Relaxed point defects in W2NiPt3 (Pmma)

Each is one defect in a periodic cell, named by the atoms that it adds and removes. Nearby atoms may have rearranged, and its site needn't be the most stable one. Unless it was free, the lattice is the bulk crystal's, which may come from another functional.

One Ni vacancy (Ni7Pt24W16), relaxed in r2SCAN:
47
Lattice="-5.4802 -7.7933 0 5.4802 -7.7933 0 5.4802 0 8.1444" pbc="T T T"
W -1.37 -11.69 0.002
W 1.37 -11.695 0.005
W -1.378 -7.793 0.008
W 1.37 -7.793 0.007
W 4.119 -7.793 0.008
W -1.37 -3.897 0.002
W 1.37 -3.891 0.005
Pt 0.033 -13.665 1.387
Pt -2.773 -9.715 1.387
Pt 0.026 -9.744 1.378
Pt 2.714 -9.744 1.378
Pt -2.773 -5.872 1.387
Pt 0.026 -5.843 1.378
Pt 2.714 -5.843 1.378
Pt 0.033 -1.921 1.387
Ni 1.37 -11.706 2.735
Ni 1.37 -7.793 2.742
Ni 1.37 -3.88 2.735
Pt 4.11 -11.69 2.788
Pt -1.395 -7.793 2.788
Pt 4.136 -7.793 2.788
Pt 4.11 -3.897 2.788
W 2.765 -13.636 4.074
W -0.001 -9.741 4.072
W 2.742 -9.741 4.072
W 5.455 -9.744 4.074
W -0.001 -5.846 4.072
W 2.742 -5.846 4.072
W 5.455 -5.842 4.074
W 2.765 -1.951 4.074
Pt 1.37 -11.696 5.342
Pt 6.85 -7.793 5.269
Pt 1.37 -3.89 5.342
Ni 4.11 -11.69 5.389
Ni -1.378 -7.793 5.389
Pt 1.37 -7.793 5.366
Ni 4.118 -7.793 5.389
Ni 4.11 -3.897 5.389
Pt 5.45 -13.631 6.772
Pt 2.771 -9.749 6.772
Pt 5.459 -9.734 6.77
Pt 8.242 -9.734 6.77
Pt 5.459 -5.852 6.77
Pt 8.242 -5.852 6.77
Pt 2.771 -5.837 6.772
Pt 5.45 -1.956 6.772
W 1.37 -7.793 8.118
